Crystal record: Y3LuS3O4 (Amm2)

This crystal was derived from Y4S3O4 (Amm2; itself a constructed crystal) by replacing 25% of the Y by Lu in an ordered pattern.

r2SCAN: meta-GGA DFT (VASP), gave the structure
HSE06: hybrid DFT (VASP), at the r2SCAN geometry
PBEsol: plane-wave DFT (VASP), relaxed for itself

Computing times, on virtual CPUs of a shared Intel Xeon server
Method | k-points | One run
r2SCAN (VASP) | 3×8×8 | not given
r2SCAN (GPAW) | 3×8×8 | 20 min on 8 CPUs
PBEsol (VASP) | 3×8×8 | not given
SCAN (VASP) | 3×8×8 | not given
HSE06 (VASP) | 2×4×4 | not given
One run is the wall time to compute the 11-atom cell from scratch, at fixed geometry with those k-points, plus any analysis of its bands, orbitals and charges, which differs between methods.

The formation energy's elemental references include the S8 molecule.

The crystal is orthorhombic (Amm2). Its primitive cell in POSCAR format:
Y3LuS3O4
1.0
8.155 0 0
0 1.8764 5.9891
0 -1.8764 5.9891
O S Lu Y
4 3 1 3
Direct
0 0.5928 0.5928
0.5 0.6195 0.6195
0.2428 0.0829 0.0829
0.7572 0.0829 0.0829
0 0.3218 0.3218
0.3687 0.3505 0.3505
0.6313 0.3505 0.3505
0 0.0014 0.0014
0.5 0.0157 0.0157
0.2356 0.6864 0.6864
0.7644 0.6864 0.6864

Y has 4 O at 2.22 to 2.30 and 4 S at 2.93 to 3.14 Å; Lu has 4 O at 2.17 to 2.21 and 3 S at 2.85 to 3.84 Å.

At 0 K, the machine-learned potential MACE-MPA-0 finds a vibration that is very soft or unstable.

Band gap (eV): r2SCAN gives 2.44, HSE06 gives 3.15, PBEsol gives 1.97
Formation energy (eV/atom): r2SCAN gives −3.198, PBEsol gives −2.977
Volume per atom (Å³): r2SCAN gives 16.66, PBEsol gives 16.22
Harmonic-mean electron mass (m_e): r2SCAN gives 0.359, PBEsol gives 0.321
Harmonic-mean hole mass (m_e): r2SCAN gives 0.88, PBEsol gives 0.85

In r2SCAN the gap is direct; the valence edge is mainly S p; the conduction edge is mainly S p. TM in the program VASP has no result, as it failed a test of convergence.